Computed properties of PdAl2Br4Cl2 (I4/mmm)

This crystal was modelled from PdTl2Cl6 (Fm-3m; itself a constructed crystal) by replacing 66.7% of the Cl by Br in an ordered pattern, then replacing Tl by Al.

Method
The geometry is from PBEsol (GPAW, 550 eV cutoff) under symmetry constraints.

Computing times, on virtual CPUs of a shared Intel Xeon server
Method | k-points | One run
PBEsol (GPAW) | 5×5×5 | 2.9 min on 2 CPUs
MVS (VASP) | 5×5×5 | not given
PBEsol+DMFT (w2dynamics) | 6×6×6 | not given
One run is the wall time to compute the 9-atom cell from scratch, at fixed geometry with those k-points, plus any analysis of its bands, orbitals and charges, which differs between methods. DMFT's k-points and times are for primitive cells, which can have fewer atoms, and one run covers its bands and all the iterations of its loop.

The cell's proportions changed by 24% as it relaxed. A machine-learned potential finds that this structure, once disturbed, distorts and gains at least 619 meV per atom. The formation energy's elemental references include the Br2 molecule. The density of states is a broadened average over interpolated bands, and can be 20% or more from the value at the Fermi level itself.

Structure
The crystal is tetragonal (I4/mmm). Its primitive cell in extended XYZ format, in Å:
9
Lattice="0 5.188 5.188 4.0847 0 5.188 4.0847 5.188 0" pbc="T T T"
Cl 2.321 5.188 5.188
Cl 5.849 5.188 5.188
Br 4.085 2.468 5.188
Br 4.085 7.908 5.188
Br 4.085 5.188 2.468
Br 4.085 5.188 7.908
Pd 0 0 0
Al 2.042 2.594 2.594
Al 6.127 7.782 7.782

Properties
Property | PBEsol
Formation energy (eV/atom) | −0.364
Volume per atom (Å³) | 24.43
Density of states at E_F (states/eV per atom) | 0.30

It has no band gap in PBEsol, and the states at the Fermi level are mainly Br p and Pd d. r2SCAN in the program VASP has no result, as it relaxes the crystal to another structure. The machine-learned potential PET-OMAD-S has no result, as it relaxes the crystal to another structure. Dynamical mean-field theory (PBEsol+DMFT in w2dynamics; U = 5.2 eV and J = 0.7 eV on Pd d; a static U of 3 eV on Br p and 4 eV on Cl p) describes the paramagnet at 600 K. Such results depend on U and J, and some true Mott insulators stay metals. The paramagnet is a Fermi liquid. It has a mass enhancement of 1.0 and no large unscreened d moment.